Relaxed structures: R-3m Tl2O(0001) on P42/mnm MgF2(100)

5 cells of Tl2O(0001) on 4 of MgF2(100), with [10-10] along [001]; the film is strained by +4.5% and −0.5% in the plane and −1.5% along its normal. The learned potential PET-MAD placed the film on the substrate, for up to three pairs of terminations. DFT then relaxed up to 6 Å on each side of the interface, with the rest of the substrate held and the rest of the film rigid, and the same atoms of each slab alone.

The interface (64 F, 32 Mg, 20 O and 40 Tl atoms), relaxed in r2SCAN+rVV10:
156
Lattice="-6.0533 0 0 -3.0267 -9.1727 0 0 0 56" pbc="T T F"
F -6.054 -7.535 6.607
F -3.028 -7.535 6.607
F -6.054 -2.948 6.607
F -3.028 -2.948 6.607
Mg -7.567 -6.936 7.589
Mg -4.541 -6.936 7.589
Mg -4.541 -2.35 7.589
Mg -1.514 -2.35 7.589
F -6.054 -5.865 8.436
F -3.027 -5.865 8.436
F -6.054 -1.279 8.436
F -3.027 -1.279 8.436
F -7.567 -8.22 9.049
F -4.541 -8.22 9.049
F -4.541 -3.634 9.049
F -1.514 -3.634 9.049
Mg -6.054 -9.17 9.927
Mg -3.027 -9.17 9.927
Mg -6.054 -4.583 9.927
Mg -3.027 -4.583 9.927
F -7.567 -5.513 10.816
F -4.54 -5.513 10.816
F -4.54 -0.927 10.816
F -1.514 -0.927 10.816
F -6.053 -7.798 11.337
F -3.027 -7.798 11.337
F -6.053 -3.212 11.337
F -3.027 -3.212 11.337
Mg -7.567 -6.88 12.237
Mg -4.54 -6.88 12.237
Mg -4.54 -2.293 12.237
Mg -1.513 -2.293 12.237
F -6.053 -5.975 13.142
F -3.027 -5.975 13.142
F -6.053 -1.388 13.142
F -3.027 -1.388 13.142
F -7.567 -8.268 13.625
F -4.54 -8.268 13.625
F -4.54 -3.682 13.625
F -1.513 -3.682 13.625
Mg -6.053 -4.586 14.53
Mg -3.027 -4.586 14.53
Mg -3.027 0 14.53
Mg 0 0 14.53
F -7.567 -5.491 15.435
F -4.54 -5.491 15.435
F -4.54 -0.905 15.435
F -1.513 -0.905 15.435
F -6.053 -7.784 15.919
F -3.027 -7.784 15.919
F -6.053 -3.198 15.919
F -3.027 -3.198 15.919
Mg -7.567 -6.88 16.823
Mg -4.54 -6.88 16.823
Mg -4.54 -2.293 16.823
Mg -1.513 -2.293 16.823
F -6.053 -5.975 17.728
F -3.027 -5.975 17.728
F -6.053 -1.388 17.728
F -3.027 -1.388 17.728
F -7.567 -8.268 18.212
F -4.54 -8.268 18.212
F -4.54 -3.682 18.212
F -1.513 -3.682 18.212
Mg -6.053 -4.586 19.117
Mg -3.027 -4.586 19.117
Mg -3.027 0 19.117
Mg 0 0 19.117
F -7.567 -5.514 20.007
F -4.539 -5.514 20.006
F -4.539 -0.928 20.006
F -1.513 -0.928 20.006
F -6.053 -7.812 20.553
F -3.026 -7.813 20.555
F -6.053 -3.227 20.554
F -3.026 -3.225 20.553
Mg -7.567 -6.869 21.444
Mg -4.538 -6.871 21.442
Mg -4.539 -2.283 21.442
Mg -1.513 -2.283 21.442
F -6.051 -5.904 22.281
F -3.027 -5.902 22.291
F -6.052 -1.315 22.281
F -3.026 -1.317 22.289
F -7.562 -8.14 22.946
F -4.542 -8.139 22.946
F -4.54 -3.555 22.943
F -1.511 -3.552 22.947
Mg -6.052 -4.642 23.756
Mg -3.026 -4.633 23.776
Mg -3.025 -0.056 23.776
Mg -6.051 -0.048 23.758
F -7.562 -5.338 24.675
F -4.542 -5.315 24.694
F -4.546 -0.745 24.683
F -1.503 -0.74 24.685
Tl -5.998 -8.892 27.529
Tl -2.965 -7.08 27.493
Tl -2.955 -3.398 27.5
Tl -6.009 -1.585 27.521
Tl -6.017 -5.244 27.556
O -3.99 -8.903 29.003
O -7.032 -7.087 29.037
O -3.938 -5.243 28.958
O -3.945 -1.576 28.964
O -7.056 -3.403 29.058
Tl -8.025 -8.915 30.484
Tl -4.983 -7.08 30.486
Tl -1.982 -5.245 30.503
Tl -4.983 -3.405 30.474
Tl -1.974 -1.57 30.497
Tl -3.999 -8.896 33.787
Tl -7.026 -7.061 33.787
Tl -3.999 -5.227 33.787
Tl -7.026 -3.392 33.787
Tl -3.999 -1.558 33.787
O -8.04 -8.892 35.279
O -5.013 -7.057 35.279
O -1.987 -5.223 35.279
O -5.013 -3.388 35.279
O -1.987 -1.554 35.279
Tl -6.024 -8.893 36.764
Tl -2.998 -7.059 36.764
Tl -6.024 -5.224 36.764
Tl -2.998 -3.39 36.764
Tl -6.024 -1.555 36.764
Tl -3.984 -8.896 40.07
Tl -7.01 -7.061 40.07
Tl -3.984 -5.227 40.07
Tl -7.01 -3.392 40.07
Tl -3.984 -1.558 40.07
O -8.02 -8.892 41.556
O -4.993 -7.057 41.556
O -1.966 -5.223 41.556
O -4.993 -3.388 41.556
O -1.966 -1.554 41.556
Tl -6.009 -8.894 43.047
Tl -2.983 -7.059 43.047
Tl -6.01 -5.225 43.047
Tl -2.983 -3.39 43.047
Tl -6.01 -1.555 43.047
Tl -8.03 -8.896 46.352
Tl -5.003 -7.061 46.352
Tl -1.976 -5.227 46.352
Tl -5.003 -3.392 46.352
Tl -1.976 -1.557 46.352
O -6.022 -8.898 47.841
O -2.995 -7.063 47.841
O -6.022 -5.229 47.841
O -2.995 -3.394 47.841
O -6.022 -1.56 47.841
Tl -4.011 -8.896 49.329
Tl -7.038 -7.062 49.329
Tl -4.011 -5.227 49.329
Tl -7.038 -3.393 49.329
Tl -4.011 -1.558 49.329

The strained slab of R-3m Tl2O(0001) alone (20 O and 40 Tl atoms), relaxed in r2SCAN+rVV10:
60
Lattice="-6.0533 0 0 -3.0267 -9.1727 0 0 0 35.84" pbc="T T F"
Tl -5.974 -8.904 7.012
Tl -2.948 -7.068 7.012
Tl -5.975 -5.234 7.01
Tl -2.948 -3.4 7.011
Tl -5.975 -1.565 7.01
O -3.974 -8.904 8.498
O -7 -7.07 8.499
O -3.975 -5.235 8.5
O -7 -3.4 8.499
O -3.974 -1.566 8.498
Tl -8.01 -8.906 9.988
Tl -4.983 -7.072 9.988
Tl -1.957 -5.237 9.987
Tl -4.983 -3.402 9.989
Tl -1.957 -1.568 9.988
Tl -3.978 -8.906 13.289
Tl -7.005 -7.072 13.289
Tl -3.979 -5.237 13.289
Tl -7.005 -3.403 13.289
Tl -3.978 -1.568 13.289
O -8.02 -8.903 14.781
O -4.993 -7.068 14.781
O -1.966 -5.234 14.781
O -4.993 -3.399 14.781
O -1.966 -1.564 14.781
Tl -6.004 -8.904 16.265
Tl -2.977 -7.069 16.265
Tl -6.004 -5.235 16.265
Tl -2.977 -3.4 16.265
Tl -6.004 -1.566 16.265
Tl -3.963 -8.907 19.571
Tl -6.99 -7.072 19.571
Tl -3.963 -5.237 19.571
Tl -6.99 -3.403 19.571
Tl -3.963 -1.568 19.571
O -7.999 -8.902 21.057
O -4.973 -7.068 21.057
O -1.946 -5.233 21.057
O -4.972 -3.399 21.057
O -1.946 -1.564 21.057
Tl -5.989 -8.904 22.548
Tl -2.962 -7.07 22.548
Tl -5.989 -5.235 22.548
Tl -2.962 -3.401 22.548
Tl -5.989 -1.566 22.548
Tl -8.009 -8.906 25.853
Tl -4.983 -7.072 25.853
Tl -1.956 -5.237 25.853
Tl -4.983 -3.403 25.853
Tl -1.956 -1.568 25.853
O -6.001 -8.909 27.342
O -2.975 -7.074 27.342
O -6.001 -5.239 27.342
O -2.975 -3.405 27.342
O -6.001 -1.57 27.342
Tl -3.991 -8.907 28.83
Tl -7.017 -7.072 28.83
Tl -3.991 -5.238 28.83
Tl -7.017 -3.403 28.83
Tl -3.991 -1.569 28.83

The interface (64 F, 32 Mg, 20 O and 40 Tl atoms), relaxed in r2SCAN+rVV10:
156
Lattice="-6.0533 0 0 -3.0267 -9.1727 0 0 0 56" pbc="T T F"
F -6.054 -7.535 6.526
F -3.028 -7.535 6.526
F -6.054 -2.948 6.526
F -3.028 -2.948 6.526
Mg -7.567 -6.936 7.508
Mg -4.541 -6.936 7.508
Mg -4.541 -2.35 7.508
Mg -1.514 -2.35 7.508
F -6.054 -5.865 8.355
F -3.027 -5.865 8.355
F -6.054 -1.279 8.355
F -3.027 -1.279 8.355
F -7.567 -8.22 8.968
F -4.541 -8.22 8.968
F -4.541 -3.634 8.968
F -1.514 -3.634 8.968
Mg -6.054 -9.17 9.846
Mg -3.027 -9.17 9.846
Mg -6.054 -4.583 9.846
Mg -3.027 -4.583 9.846
F -7.567 -5.513 10.735
F -4.54 -5.513 10.735
F -4.54 -0.927 10.735
F -1.514 -0.927 10.735
F -6.053 -7.798 11.256
F -3.027 -7.798 11.256
F -6.053 -3.212 11.256
F -3.027 -3.212 11.256
Mg -7.567 -6.88 12.156
Mg -4.54 -6.88 12.156
Mg -4.54 -2.293 12.156
Mg -1.513 -2.293 12.156
F -6.053 -5.975 13.061
F -3.027 -5.975 13.061
F -6.053 -1.388 13.061
F -3.027 -1.388 13.061
F -7.567 -8.268 13.544
F -4.54 -8.268 13.544
F -4.54 -3.682 13.544
F -1.513 -3.682 13.544
Mg -6.053 -4.586 14.449
Mg -3.027 -4.586 14.449
Mg -3.027 0 14.449
Mg 0 0 14.449
F -7.567 -5.491 15.354
F -4.54 -5.491 15.354
F -4.54 -0.905 15.354
F -1.513 -0.905 15.354
F -6.053 -7.784 15.837
F -3.027 -7.784 15.837
F -6.053 -3.198 15.837
F -3.027 -3.198 15.837
Mg -7.567 -6.88 16.742
Mg -4.54 -6.88 16.742
Mg -4.54 -2.293 16.742
Mg -1.513 -2.293 16.742
F -6.053 -5.975 17.647
F -3.027 -5.975 17.647
F -6.053 -1.388 17.647
F -3.027 -1.388 17.647
F -7.567 -8.268 18.131
F -4.54 -8.268 18.131
F -4.54 -3.682 18.131
F -1.513 -3.682 18.131
Mg -6.053 -4.586 19.035
Mg -3.027 -4.586 19.035
Mg -3.027 0 19.035
Mg 0 0 19.035
F -7.567 -5.515 19.924
F -4.539 -5.516 19.923
F -4.54 -0.93 19.924
F -1.514 -0.929 19.924
F -6.054 -7.813 20.471
F -3.026 -7.814 20.474
F -6.054 -3.227 20.474
F -3.026 -3.226 20.474
Mg -7.568 -6.87 21.361
Mg -4.54 -6.871 21.359
Mg -4.54 -2.284 21.362
Mg -1.514 -2.284 21.362
F -6.052 -5.904 22.198
F -3.028 -5.902 22.206
F -6.053 -1.316 22.202
F -3.027 -1.318 22.21
F -7.564 -8.14 22.865
F -4.543 -8.14 22.863
F -4.542 -3.556 22.865
F -1.512 -3.553 22.868
Mg -6.053 -4.647 23.676
Mg -3.027 -4.637 23.694
Mg -3.027 -0.055 23.696
Mg -6.053 -0.047 23.677
F -7.565 -5.344 24.592
F -4.542 -5.332 24.605
F -4.548 -0.744 24.604
F -1.506 -0.736 24.607
Tl -2.987 -7.038 27.414
Tl -2.974 -3.355 27.42
Tl -6.018 -8.848 27.451
Tl -6.039 -5.198 27.479
Tl -6.033 -1.537 27.451
O -4.016 -8.866 28.936
O -3.963 -5.207 28.878
O -3.966 -1.537 28.884
O -7.053 -7.047 28.961
O -7.081 -3.367 28.993
Tl -8.044 -8.871 30.404
Tl -5.004 -7.037 30.404
Tl -2.006 -5.205 30.423
Tl -5.002 -3.363 30.391
Tl -1.998 -1.528 30.419
Tl -5.857 -8.89 33.726
Tl -2.831 -7.055 33.726
Tl -5.857 -5.221 33.726
Tl -2.831 -3.386 33.726
Tl -5.857 -1.552 33.726
O -3.84 -8.886 35.212
O -6.867 -7.051 35.212
O -3.84 -5.217 35.212
O -6.867 -3.382 35.212
O -3.84 -1.548 35.212
Tl -7.883 -8.888 36.703
Tl -4.857 -7.053 36.703
Tl -1.83 -5.219 36.703
Tl -4.857 -3.384 36.703
Tl -1.83 -1.55 36.703
Tl -3.855 -8.89 39.993
Tl -6.882 -7.055 39.993
Tl -3.855 -5.221 39.993
Tl -6.882 -3.386 39.993
Tl -3.855 -1.552 39.993
O -7.896 -8.886 41.485
O -4.869 -7.051 41.485
O -1.843 -5.217 41.485
O -4.869 -3.382 41.485
O -1.843 -1.548 41.485
Tl -5.88 -8.887 42.969
Tl -2.854 -7.053 42.969
Tl -5.88 -5.218 42.969
Tl -2.854 -3.384 42.969
Tl -5.88 -1.549 42.969
Tl -3.756 -8.891 46.366
Tl -6.782 -7.056 46.366
Tl -3.756 -5.222 46.366
Tl -6.783 -3.387 46.366
Tl -3.756 -1.553 46.366
O -7.8 -8.889 47.859
O -4.774 -7.055 47.859
O -1.747 -5.22 47.859
O -4.774 -3.386 47.859
O -1.747 -1.551 47.859
Tl -5.791 -8.89 49.343
Tl -2.765 -7.055 49.343
Tl -5.792 -5.221 49.343
Tl -2.765 -3.386 49.343
Tl -5.791 -1.552 49.343

The strained slab of R-3m Tl2O(0001) alone (20 O and 40 Tl atoms), relaxed in r2SCAN+rVV10:
60
Lattice="-6.0533 0 0 -3.0267 -9.1727 0 0 0 35.84" pbc="T T F"
Tl -6.01 -8.86 6.952
Tl -2.983 -7.026 6.952
Tl -6.01 -5.191 6.952
Tl -2.983 -3.357 6.952
Tl -6.01 -1.522 6.952
O -4.001 -8.863 8.443
O -7.027 -7.029 8.443
O -4 -5.194 8.443
O -7.027 -3.359 8.443
O -4.001 -1.525 8.443
Tl -8.036 -8.861 9.921
Tl -5.009 -7.026 9.92
Tl -1.982 -5.192 9.921
Tl -5.009 -3.357 9.921
Tl -1.982 -1.523 9.921
Tl -5.901 -8.87 13.289
Tl -2.875 -7.035 13.289
Tl -5.901 -5.2 13.289
Tl -2.875 -3.366 13.289
Tl -5.901 -1.531 13.289
O -3.884 -8.865 14.775
O -6.911 -7.031 14.775
O -3.884 -5.196 14.775
O -6.911 -3.362 14.775
O -3.884 -1.527 14.775
Tl -7.927 -8.867 16.266
Tl -4.901 -7.033 16.266
Tl -1.874 -5.198 16.266
Tl -4.901 -3.364 16.266
Tl -1.874 -1.529 16.266
Tl -3.899 -8.869 19.556
Tl -6.925 -7.035 19.556
Tl -3.899 -5.2 19.556
Tl -6.925 -3.366 19.556
Tl -3.899 -1.531 19.556
O -7.94 -8.866 21.048
O -4.913 -7.031 21.048
O -1.887 -5.196 21.048
O -4.913 -3.362 21.048
O -1.887 -1.527 21.048
Tl -5.924 -8.867 22.533
Tl -2.897 -7.032 22.533
Tl -5.924 -5.198 22.533
Tl -2.897 -3.363 22.533
Tl -5.924 -1.529 22.533
Tl -3.8 -8.87 25.93
Tl -6.826 -7.036 25.93
Tl -3.8 -5.201 25.93
Tl -6.826 -3.367 25.93
Tl -3.8 -1.532 25.93
O -7.844 -8.869 27.422
O -4.817 -7.034 27.422
O -1.791 -5.2 27.422
O -4.817 -3.365 27.422
O -1.791 -1.531 27.422
Tl -5.835 -8.869 28.906
Tl -2.809 -7.035 28.906
Tl -5.835 -5.2 28.906
Tl -2.809 -3.366 28.906
Tl -5.835 -1.531 28.906
